Relaxed point defects in K7Nb8O24 (R3m)

Each is one defect in a periodic cell, named by the atoms that it adds and removes. Nearby atoms may have rearranged, and its site needn't be the most stable one. Unless it was free, the lattice is the bulk crystal's, which may come from another functional.

One O vacancy (K14Nb16O47), relaxed in r2SCAN:
77
Lattice="5.6641 9.8105 0 5.6641 -9.8105 0 22.6564 13.0807 -9.2784" pbc="T T T"
K 25.498 17.98 -9.246
Nb 25.615 11.372 -8.112
Nb 22.656 6.54 -8.019
Nb 19.845 11.478 -8.018
Nb 22.639 16.317 -8.018
O 24.057 2.44 -7.093
O 22.655 4.896 -7.094
O 21.228 7.365 -7.093
O 24.08 7.364 -7.094
O 26.908 7.378 -7.093
O 19.844 9.847 -7.064
O 25.498 9.825 -7.059
O 24.114 12.239 -7.065
O 26.897 12.247 -7.059
O 24.051 17.133 -7.064
K 19.878 4.929 -6.958
K 25.447 4.929 -7.039
K 22.663 9.752 -6.958
K 17.038 9.784 -6.914
O 21.152 12.361 -6.924
O 22.527 14.744 -6.924
Nb 22.867 12.959 -5.968
Nb 14.141 8.137 -5.697
Nb 19.869 8.15 -5.697
Nb 17.016 13.116 -5.697
O 14.26 6.442 -4.8
O 18.543 13.861 -4.8
O 18.436 -0.824 -4.744
O 16.91 1.735 -4.75
O 18.28 4.109 -4.75
O 21.26 4.067 -4.744
O 19.807 6.533 -4.746
O 15.558 8.959 -4.747
O 18.435 8.978 -4.743
O 21.238 9.012 -4.746
O 17.012 11.478 -4.747
K 17.032 6.578 -4.636
K 14.199 11.423 -4.625
K 19.811 11.392 -4.636
Nb 11.339 -0.006 -3.36
Nb 8.514 4.936 -3.379
Nb 11.311 9.78 -3.379
Nb 14.004 4.996 -3.349
O 9.907 0.821 -2.457
O 8.495 3.283 -2.452
O 14.18 3.309 -2.518
O 15.552 5.686 -2.518
O 12.733 10.623 -2.452
O 12.757 -4.081 -2.419
O 11.325 -1.647 -2.441
O 12.753 0.826 -2.441
O 15.577 0.803 -2.419
O 9.881 5.72 -2.371
O 12.694 5.752 -2.362
O 11.315 8.204 -2.371
K 8.51 -1.591 -2.295
K 14.149 -1.628 -2.33
K 11.297 3.236 -2.295
K 5.674 3.264 -2.319
Nb 5.671 -3.274 -1.068
Nb 2.799 1.61 -1.051
Nb 8.52 1.621 -1.076
Nb 5.67 6.581 -1.051
O 7.081 -7.332 -0.097
O 5.647 -4.871 -0.086
O 7.041 -2.455 -0.086
O 9.89 -2.466 -0.097
O 4.221 -2.437 -0.099
O 2.856 0.012 -0.082
O 8.468 0.006 -0.106
O 7.089 2.448 -0.123
O 4.22 2.456 -0.121
O 9.893 2.474 -0.106
O 5.647 4.927 -0.121
O 7.082 7.331 -0.082
K 5.685 0.035 -0.012
K 8.476 4.87 -0.012
